Relaxed structures: I41/amd Sn(101) on Cmcm TaB(010)

6 cells of Sn(101) on 11 of TaB(010), with [3-1-3] along [301]; the film is strained by −0.6% and −2.0% in the plane and +1.4% along its normal. The learned potential PET-MAD placed the film on the substrate, for up to three pairs of terminations. DFT then relaxed up to 6 Å on each side of the interface, with the rest of the substrate held and the rest of the film rigid, and the same atoms of each slab alone.

The interface (B66Sn60Ta66), relaxed in r2SCAN+rVV10:
192
Lattice="3.1503 9.8186 0 -9.4509 6.5457 0 0 0 38.4" pbc="T T F"
Ta -2.365 3.272 6.507
Ta 0.785 3.272 6.507
Ta -8.666 6.545 6.507
Ta -5.515 6.545 6.507
Ta -2.365 6.545 6.507
Ta 0.785 6.545 6.507
Ta -5.515 9.818 6.507
Ta -2.365 9.818 6.507
Ta 0.785 9.818 6.507
Ta -5.515 13.091 6.507
Ta -2.365 13.091 6.507
B -0.789 1.633 7.264
B -3.939 4.906 7.264
B -0.789 4.906 7.264
B -7.09 8.179 7.264
B -3.939 8.179 7.264
B -0.789 8.179 7.264
B 2.361 8.179 7.264
B -7.09 11.451 7.264
B -3.939 11.451 7.264
B -0.789 11.451 7.264
B -3.939 14.724 7.264
B -5.514 4.908 8.242
B -2.364 4.908 8.242
B 0.786 4.908 8.242
B -8.664 8.181 8.242
B -5.514 8.18 8.242
B -2.364 8.181 8.242
B 0.786 8.181 8.242
B -5.514 11.453 8.242
B -2.364 11.453 8.242
B 0.786 11.453 8.242
B -5.514 14.726 8.242
Ta -3.937 3.271 9.001
Ta -0.787 3.271 9.001
Ta -7.087 6.544 9.001
Ta -3.937 6.544 9.001
Ta -0.787 6.544 9.001
Ta -7.087 9.816 9.001
Ta -3.937 9.816 9.001
Ta -0.787 9.816 9.001
Ta 2.364 9.817 9.001
Ta -7.087 13.089 9.001
Ta -3.937 13.089 9.001
Ta -2.362 1.637 10.807
Ta -5.512 4.91 10.807
Ta -2.362 4.91 10.807
Ta 0.788 4.91 10.807
Ta -8.663 8.183 10.807
Ta -5.512 8.183 10.807
Ta -2.362 8.183 10.807
Ta 0.788 8.183 10.807
Ta -5.512 11.456 10.807
Ta -2.362 11.456 10.807
Ta -5.512 14.728 10.807
B -3.938 3.273 11.535
B -0.788 3.273 11.535
B -7.088 6.546 11.535
B -3.938 6.546 11.535
B -0.788 6.546 11.535
B -7.088 9.819 11.535
B -3.938 9.819 11.535
B -0.788 9.819 11.535
B 2.363 9.819 11.535
B -7.088 13.091 11.535
B -3.938 13.091 11.535
B -2.363 3.273 12.58
B 0.788 3.273 12.58
B -8.663 6.546 12.58
B -5.513 6.546 12.58
B -2.363 6.546 12.58
B 0.788 6.546 12.58
B -5.513 9.819 12.58
B -2.363 9.819 12.58
B 0.788 9.819 12.58
B -5.513 13.091 12.58
B -2.363 13.091 12.58
Ta -0.787 1.637 13.313
Ta -7.087 4.909 13.313
Ta -3.937 4.91 13.312
Ta -0.787 4.91 13.313
Ta -7.088 8.183 13.313
Ta -3.937 8.183 13.313
Ta -0.787 8.183 13.313
Ta 2.364 8.184 13.312
Ta -7.088 11.455 13.312
Ta -3.937 11.455 13.313
Ta -0.786 11.456 13.313
Ta -2.361 3.276 15.145
Ta 0.788 3.276 15.145
Ta -8.662 6.548 15.142
Ta -5.512 6.546 15.143
Ta -2.361 6.55 15.142
Ta 0.79 6.548 15.142
Ta -5.513 9.819 15.144
Ta -2.361 9.82 15.144
Ta 0.789 9.822 15.146
Ta -5.513 13.093 15.14
Ta -2.362 13.095 15.144
B -0.787 1.639 15.91
B -7.088 4.912 15.903
B -3.936 4.914 15.902
B -0.784 4.915 15.906
B -7.088 8.182 15.912
B -3.937 8.182 15.905
B -0.784 8.184 15.903
B 2.365 8.184 15.903
B -7.087 11.459 15.911
B -3.937 11.457 15.901
B -0.787 11.46 15.91
B -2.362 1.64 16.861
B -5.516 4.906 16.86
B -2.361 4.918 16.862
B 0.793 4.919 16.867
B -8.666 8.179 16.863
B -5.513 8.18 16.87
B -2.357 8.185 16.861
B 0.796 8.188 16.862
B -5.511 11.462 16.859
B -2.361 11.458 16.857
B -5.512 14.729 16.851
Ta -3.929 3.293 17.701
Ta -0.782 3.287 17.692
Ta -7.083 6.542 17.695
Ta -3.935 6.548 17.692
Ta -0.778 6.555 17.683
Ta -7.087 9.819 17.684
Ta -3.945 9.815 17.683
Ta -0.783 9.816 17.695
Ta 2.371 9.816 17.694
Ta -7.084 13.1 17.699
Ta -3.949 13.093 17.684
Sn -2.377 11.469 19.639
Sn -2.319 1.643 19.663
Sn -5.48 4.946 19.729
Sn -2.411 8.196 19.735
Sn 0.765 8.165 19.748
Sn -5.537 11.401 19.72
Sn -5.501 14.737 19.7
Sn -2.305 4.946 19.758
Sn 0.799 4.88 19.802
Sn -8.624 8.209 19.767
Sn -5.516 8.185 19.845
Sn -4.821 5.974 22.436
Sn -2.596 2.228 22.502
Sn 0.581 3.06 22.469
Sn -5.277 10.387 22.531
Sn -2.184 11.183 22.478
Sn 0.102 7.521 22.594
Sn -5.604 14.549 22.597
Sn -1.96 5.062 22.782
Sn -2.738 8.351 22.801
Sn -6.67 7.95 23.625
Sn -7.225 12.325 23.629
Sn 2.002 9.932 23.69
Sn -3.113 13.589 23.694
Sn -3.238 2.849 25.63
Sn 0.963 3.94 25.63
Sn -7.963 6.122 25.63
Sn -3.763 7.213 25.63
Sn 0.438 8.304 25.63
Sn -4.288 11.577 25.63
Sn -0.662 1.519 26.367
Sn -5.388 4.792 26.367
Sn -1.187 5.883 26.367
Sn -5.913 9.156 26.367
Sn -1.712 10.247 26.367
Sn -6.438 13.52 26.367
Sn -2.427 4.067 28.417
Sn -7.153 7.34 28.417
Sn -2.952 8.431 28.417
Sn 1.248 9.522 28.417
Sn -7.678 11.703 28.417
Sn -3.477 12.794 28.417
Sn 0.157 2.753 29.28
Sn -4.569 6.026 29.28
Sn -0.368 7.117 29.28
Sn -5.093 10.389 29.28
Sn -0.893 11.48 29.28
Sn -5.619 14.753 29.28
Sn -1.72 5.142 31.213
Sn -6.446 8.415 31.213
Sn -2.245 9.506 31.213
Sn 1.955 10.597 31.213
Sn -6.971 12.779 31.213
Sn -2.77 13.87 31.213
Sn -3.321 2.761 32.039
Sn 0.879 3.852 32.039
Sn -8.046 6.034 32.039
Sn -3.846 7.125 32.039
Sn 0.354 8.216 32.039
Sn -4.371 11.489 32.039

The strained slab of I41/amd Sn(101) alone (Sn60), relaxed in r2SCAN+rVV10:
60
Lattice="3.1503 9.8186 0 -9.4509 6.5457 0 0 0 25.6" pbc="T T F"
Sn -0.641 1.783 6.616
Sn -5.366 5.056 6.616
Sn -1.166 6.147 6.616
Sn -5.891 9.42 6.616
Sn -1.691 10.511 6.616
Sn -6.416 13.784 6.616
Sn -2.79 3.737 7.551
Sn 1.411 4.828 7.551
Sn -7.515 7.01 7.551
Sn -3.315 8.101 7.551
Sn 0.886 9.192 7.551
Sn -3.84 12.465 7.551
Sn 0.05 2.825 9.401
Sn -4.676 6.098 9.401
Sn -0.475 7.188 9.401
Sn -5.201 10.461 9.401
Sn -1 11.552 9.401
Sn -5.726 14.825 9.401
Sn -2.078 4.784 10.35
Sn -6.803 8.056 10.35
Sn -2.603 9.147 10.35
Sn 1.598 10.238 10.35
Sn -7.328 12.42 10.35
Sn -3.128 13.511 10.35
Sn -3.305 2.957 12.434
Sn 0.895 4.048 12.434
Sn -8.03 6.229 12.434
Sn -3.83 7.32 12.434
Sn 0.37 8.411 12.434
Sn -4.355 11.684 12.434
Sn -0.73 1.627 13.17
Sn -5.455 4.9 13.17
Sn -1.255 5.991 13.17
Sn -5.98 9.263 13.17
Sn -1.78 10.354 13.17
Sn -6.505 13.627 13.17
Sn -2.495 4.174 15.221
Sn -7.22 7.447 15.221
Sn -3.02 8.538 15.221
Sn 1.181 9.629 15.221
Sn -7.745 11.811 15.221
Sn -3.545 12.902 15.221
Sn 0.09 2.86 16.084
Sn -4.636 6.133 16.084
Sn -0.435 7.224 16.084
Sn -5.161 10.497 16.084
Sn -0.96 11.588 16.084
Sn -5.686 14.861 16.084
Sn -1.263 0.886 18.017
Sn -5.988 4.159 18.017
Sn -1.788 5.25 18.017
Sn -6.513 8.522 18.017
Sn -2.313 9.613 18.017
Sn -7.038 12.886 18.017
Sn -3.389 2.868 18.842
Sn 0.812 3.959 18.842
Sn -8.114 6.141 18.842
Sn -3.914 7.232 18.842
Sn 0.287 8.323 18.842
Sn -4.439 11.596 18.842

The interface (B66Sn60Ta66), relaxed in r2SCAN+rVV10:
192
Lattice="3.1503 9.8186 0 -9.4509 6.5457 0 0 0 40.32" pbc="T T F"
B -2.36 3.272 7.412
B 0.791 3.272 7.412
B -8.66 6.545 7.412
B -5.51 6.545 7.412
B -2.36 6.545 7.412
B 0.791 6.545 7.412
B -5.51 9.818 7.412
B -2.359 9.818 7.412
B 0.791 9.818 7.412
B -5.51 13.091 7.412
B -2.36 13.09 7.412
Ta -0.784 1.635 7.788
Ta -7.085 4.908 7.788
Ta -3.935 4.908 7.788
Ta -0.784 4.908 7.788
Ta -7.085 8.181 7.788
Ta -3.935 8.181 7.788
Ta -0.784 8.181 7.788
Ta 2.366 8.181 7.788
Ta -7.085 11.454 7.788
Ta -3.935 11.454 7.788
Ta -0.784 11.454 7.788
Ta -2.362 3.272 9.691
Ta 0.788 3.272 9.691
Ta -8.663 6.545 9.691
Ta -5.512 6.545 9.691
Ta -2.362 6.545 9.691
Ta 0.788 6.545 9.691
Ta -5.512 9.817 9.691
Ta -2.362 9.817 9.691
Ta 0.788 9.817 9.691
Ta -5.512 13.09 9.691
Ta -2.362 13.09 9.691
B -0.788 1.635 10.37
B -7.088 4.908 10.37
B -3.938 4.908 10.37
B -0.788 4.908 10.37
B -7.088 8.181 10.37
B -3.938 8.181 10.37
B -0.788 8.181 10.37
B 2.363 8.181 10.37
B -7.088 11.454 10.37
B -3.938 11.454 10.37
B -0.788 11.454 10.37
B -2.363 1.636 11.452
B -5.513 4.909 11.452
B -2.363 4.909 11.452
B 0.787 4.909 11.452
B -8.664 8.182 11.452
B -5.513 8.182 11.452
B -2.363 8.182 11.452
B 0.787 8.182 11.452
B -5.513 11.455 11.452
B -2.363 11.455 11.452
B -5.513 14.727 11.452
Ta -3.938 3.273 12.171
Ta -0.788 3.273 12.171
Ta -7.088 6.546 12.171
Ta -3.938 6.546 12.171
Ta -0.788 6.546 12.171
Ta -7.088 9.819 12.171
Ta -3.938 9.819 12.171
Ta -0.788 9.819 12.171
Ta 2.363 9.819 12.171
Ta -7.088 13.091 12.171
Ta -3.938 13.091 12.171
Ta -2.363 1.636 13.974
Ta -5.512 4.91 13.971
Ta -2.362 4.912 13.973
Ta 0.786 4.914 13.972
Ta -8.663 8.182 13.966
Ta -5.513 8.183 13.969
Ta -2.362 8.181 13.979
Ta 0.785 8.182 13.978
Ta -5.513 11.457 13.97
Ta -2.361 11.454 13.974
Ta -5.514 14.728 13.974
B -3.934 3.273 14.701
B -0.787 3.273 14.697
B -7.088 6.544 14.687
B -3.938 6.545 14.702
B -0.79 6.554 14.709
B -7.09 9.823 14.688
B -3.94 9.822 14.698
B -0.787 9.812 14.709
B 2.362 9.82 14.699
B -7.09 13.092 14.698
B -3.935 13.092 14.696
B -2.361 3.274 15.809
B 0.786 3.275 15.813
B -8.663 6.546 15.813
B -5.513 6.546 15.806
B -2.361 6.549 15.819
B 0.783 6.55 15.815
B -5.513 9.82 15.805
B -2.359 9.819 15.815
B 0.784 9.819 15.814
B -5.514 13.091 15.804
B -2.362 13.093 15.804
Ta -0.787 1.631 16.487
Ta -3.934 4.915 16.484
Ta -0.791 4.911 16.483
Ta -7.09 8.183 16.46
Ta -3.932 8.184 16.478
Ta -0.792 8.184 16.52
Ta 2.36 8.181 16.476
Ta -7.093 11.462 16.477
Ta -3.935 11.461 16.479
Ta -0.786 11.458 16.482
Ta -3.939 14.725 16.473
Ta -2.359 3.267 18.337
Ta -5.515 13.105 18.347
Ta 0.793 3.274 18.376
Ta -8.657 6.535 18.4
Ta -5.519 6.542 18.354
Ta -2.363 6.532 18.405
Ta 0.791 6.547 18.372
Ta -5.519 9.825 18.373
Ta -2.372 9.838 18.353
Ta 0.793 9.819 18.366
Ta -2.348 13.095 18.353
B -7.107 8.178 18.723
B -0.77 1.652 18.79
B -7.08 4.918 18.83
B -3.948 4.906 18.841
B -0.772 4.913 18.783
B -3.944 8.185 18.806
B 2.387 8.182 18.832
B -7.097 11.449 18.816
B -0.783 11.439 18.81
B -3.937 11.459 18.829
B -0.791 8.192 18.926
Sn -6.29 8.257 20.837
Sn -1.008 0.983 20.949
Sn -1.509 4.606 20.936
Sn -2.284 8.248 20.934
Sn 0.634 8.227 20.942
Sn -0.749 12.433 20.941
Sn -6.899 12.604 20.901
Sn -3.779 13.375 20.873
Sn -4.235 6.039 20.976
Sn -4.2 10.425 21.007
Sn -8.077 6.057 21.816
Sn 1.12 3.634 21.892
Sn -0.902 6.406 23.535
Sn -1.363 10.867 23.649
Sn -6.165 13.965 23.727
Sn -0.407 1.972 23.84
Sn -5.002 5.243 23.824
Sn -5.504 9.664 23.81
Sn 1.627 5.076 24.501
Sn -7.146 7.197 24.489
Sn -2.901 8.378 24.516
Sn 1.119 9.376 24.468
Sn -3.563 12.737 24.511
Sn -2.443 4.018 24.559
Sn 0.505 3.186 26.57
Sn -4.22 6.459 26.57
Sn -0.02 7.55 26.57
Sn -4.745 10.823 26.57
Sn -0.545 11.914 26.57
Sn -5.27 15.187 26.57
Sn -1.645 5.129 27.306
Sn -6.37 8.402 27.306
Sn -2.17 9.493 27.306
Sn 2.031 10.584 27.306
Sn -6.895 12.766 27.306
Sn -2.695 13.857 27.306
Sn -2.885 3.313 29.357
Sn 1.316 4.404 29.357
Sn -7.61 6.585 29.357
Sn -3.41 7.676 29.357
Sn 0.791 8.767 29.357
Sn -3.935 12.04 29.357
Sn -0.3 1.999 30.22
Sn -5.026 5.271 30.22
Sn -0.825 6.362 30.22
Sn -5.551 9.635 30.22
Sn -1.351 10.726 30.22
Sn -6.076 13.999 30.22
Sn -2.178 4.388 32.153
Sn -6.903 7.661 32.153
Sn -2.703 8.752 32.153
Sn 1.498 9.843 32.153
Sn -7.428 12.025 32.153
Sn -3.228 13.116 32.153
Sn 0.422 3.098 32.978
Sn -4.304 6.371 32.978
Sn -0.103 7.462 32.978
Sn -4.829 10.734 32.978
Sn -0.628 11.825 32.978
Sn -5.354 15.098 32.978
